Relaxed structures from a DFT study of interstitial C near the interface of SiO2 on the polar faces of 4H-SiC

They can include metastable forms and reference structures, such as a clean host or a free molecule. Learned potentials proposed many of the starting structures, and made any amorphous part.

A periodic cell (C183H16O126Si240), relaxed in HSE06:
565
Lattice="10.6704 11.089 0 -11.524 11.089 0 -0.8096 0.6209 25.9901" pbc="T T T"
C 4.067 4.632 0.509
C 3.639 15.719 0.514
C -7.926 7.623 0.636
C 3.171 7.623 0.645
C -6.573 12.717 0.644
C 0.972 5.295 0.738
C -4.939 6.861 0.714
C 6.16 6.866 0.719
C -2.822 9.035 0.705
C 8.285 9.028 0.733
C -3.556 12.137 0.744
C 4.517 12.717 0.659
C 0.546 16.388 0.733
C 1.892 2.379 0.769
C -1.081 3.048 0.806
C -1.91 6.066 0.813
C 0.186 8.289 0.816
C -5.784 9.815 0.78
C 5.308 9.814 0.796
C -8.771 10.563 0.765
C 2.323 10.559 0.772
C -0.667 11.204 0.778
C 10.431 11.201 0.784
C 7.538 12.135 0.753
C 1.465 13.469 0.773
C -1.506 14.14 0.8
C -4.488 14.981 0.791
C 6.607 14.977 0.798
C -2.335 17.157 0.814
C -0.239 19.379 0.818
Si 2.754 5.848 1.181
Si -7.888 13.982 1.232
Si 3.206 13.983 1.243
Si 2.328 16.939 1.179
Si -6.218 8.086 1.338
Si 4.877 8.086 1.348
Si -4.06 10.328 1.279
Si 7.036 10.325 1.286
Si -5.785 16.22 1.305
Si 5.312 16.217 1.307
Si 0.61 3.575 1.4
Si -2.358 4.319 1.405
Si -0.224 6.583 1.447
Si -3.241 7.323 1.353
Si 1.897 8.818 1.358
Si -1.113 9.501 1.385
Si -7.055 11.043 1.364
Si 4.038 11.041 1.377
Si 1.037 11.75 1.393
Si -10.058 11.75 1.392
Si -4.922 13.266 1.363
Si 6.172 13.263 1.373
Si 0.184 14.667 1.396
Si -2.784 15.41 1.399
Si -0.649 17.674 1.446
Si -3.666 18.409 1.367
Si 1.473 19.909 1.351
Si -1.535 20.589 1.399
Si -1.887 12.454 1.508
Si 9.209 12.452 1.515
C 2.748 5.843 3.132
C 2.322 16.932 3.129
C -3.223 7.321 3.236
C -6.222 8.074 3.219
C 4.873 8.075 3.229
C 1.903 8.806 3.244
C -4.065 10.314 3.194
C 7.03 10.314 3.204
C -7.062 11.037 3.242
C -4.932 13.243 3.244
C -7.904 13.987 3.161
C 3.193 13.986 3.17
C -5.8 16.204 3.202
C 5.298 16.201 3.205
C -3.651 18.41 3.245
C 1.477 19.897 3.237
C 0.617 3.608 3.275
C -2.364 4.358 3.275
C -0.224 6.572 3.298
C -1.1 9.522 3.265
C 4.032 11.037 3.254
C -10.056 11.758 3.269
C 1.041 11.757 3.271
C -1.923 12.478 3.34
C 9.172 12.477 3.347
C 6.164 13.241 3.254
C 0.191 14.698 3.271
C -2.79 15.449 3.269
C -0.651 17.663 3.297
C -1.525 20.613 3.274
Si 2.34 4.126 3.826
Si 4.443 6.344 3.831
Si -4.508 8.573 3.836
Si 6.586 8.574 3.845
Si -6.219 14.479 3.845
Si 1.913 15.215 3.826
Si 4.018 17.432 3.826
Si 0.208 1.896 3.93
Si -0.655 4.845 3.901
Si -3.663 5.597 3.86
Si 1.494 7.074 3.86
Si -1.519 7.806 3.893
Si -7.493 9.309 3.866
Si 3.602 9.309 3.878
Si 0.615 10.027 3.889
Si -2.374 10.751 3.902
Si 8.72 10.751 3.91
Si -5.356 11.519 3.862
Si 5.739 11.519 3.875
Si -8.34 12.27 3.858
Si 2.755 12.269 3.867
Si -0.218 12.985 3.927
Si -3.228 13.724 3.892
Si 7.867 13.723 3.902
Si 4.878 14.478 3.854
Si -1.081 15.934 3.896
Si -4.091 16.686 3.859
Si 1.068 18.163 3.853
Si -1.946 18.895 3.896
Si 0.19 21.117 3.887
C 2.336 4.131 5.736
C -3.664 5.599 5.75
C 4.442 6.35 5.733
C -4.515 8.567 5.732
C 6.578 8.571 5.743
C -6.221 14.475 5.741
C 1.911 15.217 5.735
C -4.093 16.689 5.746
C 4.019 17.436 5.727
C 1.06 18.166 5.746
C 0.192 1.9 5.801
C -0.663 4.853 5.777
C 1.485 7.079 5.755
C -1.521 7.81 5.774
C -7.497 9.307 5.758
C 3.596 9.309 5.771
C 0.613 10.033 5.782
C -2.381 10.756 5.779
C 8.712 10.758 5.788
C -5.362 11.508 5.75
C 5.731 11.509 5.766
C -8.347 12.266 5.758
C 2.749 12.265 5.768
C -0.232 12.988 5.798
C -3.235 13.724 5.768
C 7.86 13.724 5.779
C 4.877 14.473 5.752
C -1.088 15.942 5.77
C -1.949 18.9 5.774
C 0.187 21.122 5.778
Si 0.632 3.633 6.384
Si -2.379 4.365 6.378
Si 2.753 5.85 6.389
Si -0.225 6.583 6.378
Si -3.242 7.331 6.364
Si -6.221 8.07 6.368
Si 4.872 8.073 6.381
Si 1.898 8.804 6.402
Si -1.095 9.534 6.403
Si -4.091 10.278 6.391
Si 7.002 10.281 6.406
Si -7.068 11.029 6.386
Si 4.025 11.03 6.405
Si -10.049 11.761 6.404
Si 1.047 11.76 6.41
Si -1.953 12.486 6.382
Si 9.142 12.487 6.391
Si -4.949 13.231 6.368
Si 6.147 13.23 6.387
Si -7.92 13.986 6.385
Si 3.177 13.985 6.394
Si 0.207 14.721 6.379
Si -2.806 15.455 6.367
Si -5.806 16.206 6.359
Si 5.293 16.204 6.364
Si 2.329 16.936 6.381
Si -0.651 17.672 6.367
Si -3.671 18.421 6.363
Si 1.474 19.89 6.388
Si -1.523 20.624 6.401
C -3.248 7.338 8.238
C -1.961 12.484 8.249
C -4.96 13.222 8.244
C -2.808 15.456 8.239
C -5.815 16.211 8.239
C 5.286 16.206 8.245
C -0.651 17.68 8.238
C -3.68 18.431 8.235
C 0.632 3.636 8.26
C -2.38 4.363 8.254
C 2.745 5.853 8.287
C -0.224 6.59 8.253
C -6.223 8.068 8.261
C 4.868 8.074 8.278
C -9.201 8.803 8.276
C 1.893 8.807 8.295
C -1.097 9.54 8.285
C -4.097 10.28 8.277
C 6.995 10.287 8.297
C -7.075 11.025 8.279
C 4.015 11.028 8.305
C -10.057 11.765 8.291
C 1.039 11.765 8.299
C 9.135 12.486 8.261
C 6.138 13.22 8.268
C -7.925 13.982 8.281
C 3.173 13.979 8.293
C 0.208 14.724 8.254
C 2.323 16.936 8.275
C -1.527 20.632 8.282
Si -1.947 6.121 8.828
Si -1.499 14.203 8.833
Si -4.549 14.954 8.82
Si 6.55 14.952 8.839
Si -2.376 17.215 8.813
Si -1.07 3.112 8.851
Si 1.04 5.353 8.917
Si -4.946 6.836 8.888
Si -7.92 7.571 8.913
Si 3.171 7.577 8.935
Si 0.185 8.309 8.915
Si -2.812 9.051 8.903
Si -5.802 9.787 8.914
Si 5.288 9.793 8.941
Si -8.777 10.528 8.912
Si 2.312 10.533 8.942
Si -0.677 11.272 8.908
Si -3.67 12.01 8.893
Si 7.433 12.013 8.923
Si -6.656 12.746 8.928
Si -9.628 13.496 8.922
Si 1.468 13.494 8.93
Si -7.506 15.706 8.916
Si 3.592 15.702 8.921
Si 0.614 16.446 8.9
Si -5.377 17.93 8.891
Si -0.242 19.398 8.895
Si -3.244 20.143 8.904
Si -1.104 22.362 8.907
Si 4.439 12.746 8.955
C -1.061 3.1 10.709
C -1.95 6.126 10.674
C -1.494 14.194 10.684
C -4.564 14.944 10.665
C 6.538 14.941 10.688
C -2.38 17.225 10.656
C 1.035 5.349 10.825
C -4.947 6.834 10.783
C -7.92 7.573 10.816
C 3.167 7.583 10.848
C 0.178 8.304 10.807
C -2.814 9.051 10.797
C -5.807 9.785 10.816
C -8.785 10.531 10.798
C 2.294 10.54 10.842
C -11.782 11.284 10.795
C -0.69 11.283 10.796
C -3.679 12.012 10.786
C 7.433 12.019 10.831
C -6.665 12.743 10.85
C -9.635 13.505 10.823
C 1.458 13.506 10.836
C -7.508 15.707 10.819
C 3.592 15.702 10.828
C 0.61 16.449 10.799
C -5.382 17.932 10.786
C -0.25 19.396 10.781
C -3.25 20.145 10.795
C 5.279 9.798 10.852
C 4.43 12.745 10.887
Si -2.383 4.359 11.092
Si -2.814 15.456 11.063
Si -5.344 5.097 11.389
Si -0.275 6.567 11.402
Si -3.231 7.305 11.386
Si -9.217 8.806 11.411
Si -1.098 9.555 11.407
Si -4.097 10.285 11.422
Si 6.998 10.289 11.447
Si -10.068 11.771 11.402
Si 1.005 11.784 11.444
Si -1.981 12.521 11.406
Si -4.94 13.256 11.421
Si 0.153 14.734 11.429
Si -5.773 16.189 11.375
Si -0.702 17.662 11.379
Si -3.662 18.398 11.38
Si -1.529 20.642 11.387
Si -1.527 1.433 11.454
Si 0.586 3.627 11.456
Si 2.745 5.851 11.466
Si -6.212 8.063 11.459
Si 4.877 8.071 11.486
Si 1.869 8.815 11.463
Si -7.09 11.003 11.471
Si 3.986 11.013 11.523
Si 6.159 13.258 11.458
Si -7.941 13.994 11.485
Si 3.148 13.997 11.514
Si 2.319 16.941 11.451
C -2.377 4.34 12.814
C -2.817 15.448 12.782
C -5.73 16.174 13.247
C -5.299 5.082 13.267
C -0.305 6.536 13.3
C -3.213 7.273 13.278
C -1.096 9.573 13.28
C -4.099 10.28 13.306
C 6.994 10.288 13.334
C -10.064 11.772 13.259
C 0.977 11.809 13.326
C -2.016 12.548 13.324
C -4.928 13.268 13.341
C -0.733 17.635 13.274
C -3.646 18.369 13.271
C 1.434 19.892 13.283
C -1.528 20.658 13.253
C -1.533 1.459 13.429
C 0.546 3.629 13.407
C 2.764 5.864 13.375
C -6.194 8.055 13.401
C 4.893 8.064 13.438
C 1.84 8.82 13.355
C -7.09 10.984 13.396
C 6.171 13.269 13.388
C -7.958 14.009 13.437
C 0.107 14.756 13.351
C 2.337 16.958 13.358
C 3.962 11.003 13.469
C 3.121 14.022 13.478
Si -0.923 4.796 13.843
Si -3.478 5.44 13.788
Si -1.52 7.823 13.842
Si -3.201 13.982 13.827
Si -1.364 15.899 13.811
Si -3.913 16.536 13.769
Si -1.947 18.911 13.821
Si -2.762 2.885 13.875
Si -6.558 6.299 13.924
Si 4.543 6.294 13.93
Si 1.392 7.074 13.921
Si -10.497 10.051 13.874
Si -2.399 10.791 13.905
Si 8.709 10.783 13.925
Si -5.363 11.524 13.945
Si -8.376 12.239 13.949
Si -0.334 13.038 13.929
Si -6.191 14.499 13.921
Si 0.97 18.17 13.885
Si 0.208 1.876 13.991
Si 2.237 4.183 14.028
Si -4.45 8.532 13.951
Si 6.649 8.533 13.968
Si -7.557 9.218 14.02
Si 0.577 10.093 13.967
Si 5.713 11.525 13.98
Si 2.652 12.275 14.034
Si 4.897 14.506 13.961
Si 1.782 15.299 14.032
Si 3.524 9.221 14.091
C -2.396 4.411 15.13
C -2.84 15.506 15.092
H 0.805 18.239 15.333
H 1.219 7.109 15.37
O -1.98 19.031 15.45
O 4.831 6.124 15.55
O -1.57 7.949 15.472
O -10.434 10.215 15.518
O -2.393 10.52 15.537
O -0.678 13.163 15.525
O -5.992 14.675 15.547
O -6.301 6.152 15.552
O -4.118 8.565 15.582
O 7.004 8.56 15.594
O -7.784 8.938 15.636
O 0.616 10.302 15.621
O 8.735 10.516 15.554
O -5.415 11.536 15.564
O 5.641 11.514 15.596
O -8.576 12.122 15.58
O 5.075 14.705 15.59
O 0.418 1.653 15.65
O 2.022 4.394 15.655
O 3.291 8.938 15.722
O 2.356 12.256 15.663
O 1.528 15.574 15.658
Si -2.623 9.012 16.114
Si -3.019 20.091 16.113
H -2.413 4.451 16.215
Si -9.997 11.631 16.207
H -2.85 15.532 16.176
Si 1.154 11.56 16.539
Si -6.296 15.947 16.491
Si 4.754 15.988 16.519
C -0.206 12.858 16.802
O 2.538 6.645 17.012
H -0.675 1.737 17.107
Si 2.457 5.043 17.076
Si -8.013 8.243 17.096
Si -5.191 11.837 17.12
Si 1.969 16.225 17.087
O 2.015 17.838 17.079
Si 3.129 8.141 17.15
Si 5.845 11.787 17.157
H 0.237 13.768 17.214
O -3.882 12.777 17.264
O 7.061 12.83 17.319
O -7.584 15.582 17.394
O 3.442 15.65 17.394
O -1.266 12.478 17.646
O -5.178 16.274 17.604
O -4.831 5.218 17.667
O -2.342 8.939 17.681
O -6.489 12.618 17.709
O -2.704 20.017 17.672
O 4.606 8.144 17.792
O -6.547 8.184 17.756
O 6.159 10.347 17.842
O -9.86 11.488 17.806
O 4.513 12.467 17.785
O -4.996 10.399 17.855
O -1.051 1.521 17.97
O 1.683 11.213 18.02
O -8.998 9.093 18.057
O 2.115 8.769 18.248
Si -2.632 13.143 18.224
O 1.562 4.536 18.32
O 1.099 15.674 18.342
Si 8.206 13.227 18.385
O -2.503 14.767 18.389
O -2.356 3.761 18.484
Si 5.682 9.005 18.619
Si -5.502 9.054 18.612
O -2.453 17.508 18.602
O -2.134 6.464 18.719
Si -2.697 7.973 18.925
Si -9.599 10.318 18.925
Si -3.037 19.002 18.878
O -4.308 8.048 19.022
O -4.65 19.061 18.976
Si 1.633 10.035 19.126
Si -6.898 13.3 19.121
Si 4.146 13.219 19.171
Si -5.519 16.08 19.213
Si -5.2 4.948 19.262
O -8.467 13.657 19.263
O 2.603 13.682 19.253
O 5.099 14.475 19.44
Si -2.647 16.076 19.356
Si -2.375 5.043 19.475
O -6.004 14.572 19.467
Si 1.948 3.667 19.645
O -3.036 12.456 19.641
O 0.139 9.922 19.712
Si 1.511 14.785 19.653
H -6.492 17.046 19.714
O -0.331 21.1 19.651
O 7.757 12.55 19.787
H 4.413 16.918 19.75
O -6.229 9.519 19.962
O 5.042 9.505 20
O -4.119 16.175 20.01
O -3.85 5.17 20.128
O -8.56 10.664 20.14
O 0.594 2.963 20.179
O -6.494 12.209 20.227
O 0.177 14.029 20.184
O -2.394 19.588 20.225
O -2.047 8.586 20.258
O 4.448 12.146 20.33
O 2.61 10.301 20.399
O -1.272 4.797 20.624
Si -7.008 10.745 20.637
O -1.597 15.912 20.564
Si 4.165 10.619 20.749
Si -0.975 9.633 20.848
Si -1.407 20.729 20.794
O 2.485 4.627 20.866
O 2.048 15.73 20.879
Si -2.759 12.223 21.215
Si -0.458 3.553 21.272
O 9.229 10.905 21.273
Si 8.283 12.222 21.273
Si -0.871 14.649 21.27
O -1.773 10.943 21.353
O -1.476 2.398 21.722
O -1.946 13.541 21.709
O 1.085 6.66 21.766
O 0.65 17.76 21.769
O -0.236 8.953 22.111
O -4.142 12.02 22.073
O -0.641 20.079 22.064
Si 1.697 5.209 22.165
O -6.541 10.677 22.187
O 6.977 12.033 22.231
Si 1.261 16.314 22.179
O 4.68 10.569 22.275
O 0.46 4.177 22.471
O 0.034 15.267 22.481
Si 0.223 7.576 22.782
Si -0.213 18.7 22.763
Si -5.422 11.544 22.997
Si 5.698 11.523 23.105
O -1.102 6.734 23.219
O -1.538 17.862 23.216
O 2.567 5.465 23.503
O 2.132 16.567 23.516
O 4.797 12.64 23.812
O -6.258 12.67 23.781
O -2.272 4.446 24.13
O 1.169 7.869 24.066
O -2.692 15.552 24.128
O 0.731 18.989 24.05
O -4.87 10.685 24.236
O -7.35 14.79 24.249
O -1.363 2.016 24.342
O -6.007 5.995 24.329
O -7.159 8.182 24.287
O 3.94 8.19 24.296
O -4.424 8.261 24.306
O -8.721 10.108 24.343
O 2.363 10.101 24.345
O -11.079 11.286 24.346
O 0.011 11.275 24.348
O -1.779 13.118 24.332
O 3.728 14.783 24.251
O -6.431 17.095 24.328
O -4.85 19.364 24.306
O -2.353 10.363 24.365
O 6.236 10.712 24.378
O -8.848 12.661 24.366
O 2.223 12.664 24.385
O -2.767 21.434 24.375
Si -1.504 5.852 24.5
Si -1.931 16.965 24.493
Si -7.817 16.258 24.617
Si 3.274 16.254 24.624
Si -7.393 13.283 24.738
Si -5.776 7.518 24.84
Si 5.325 7.527 24.844
Si -8.655 8.557 24.778
Si 2.443 8.553 24.787
Si -3.769 9.685 24.837
Si 3.677 13.282 24.761
Si 7.349 9.673 24.877
Si -9.578 11.33 24.913
Si 1.508 11.322 24.921
Si -1.456 11.633 24.906
Si 9.647 11.625 24.914
Si -2.309 3.113 25.077
Si -2.728 14.212 25.069
O -0.098 5.647 25.321
O -0.526 16.754 25.314
O -2.538 6.754 25.37
O -4.083 13.243 25.36
O 7 13.248 25.369
O -2.967 17.86 25.37
H 0.993 3.009 25.665
H -0.642 8.865 25.712
H -6.622 10.447 25.677
H 4.466 10.445 25.694
H 0.573 14.096 25.669
H -5.269 15.589 25.688
H 5.828 15.581 25.694
H -1.075 19.959 25.714
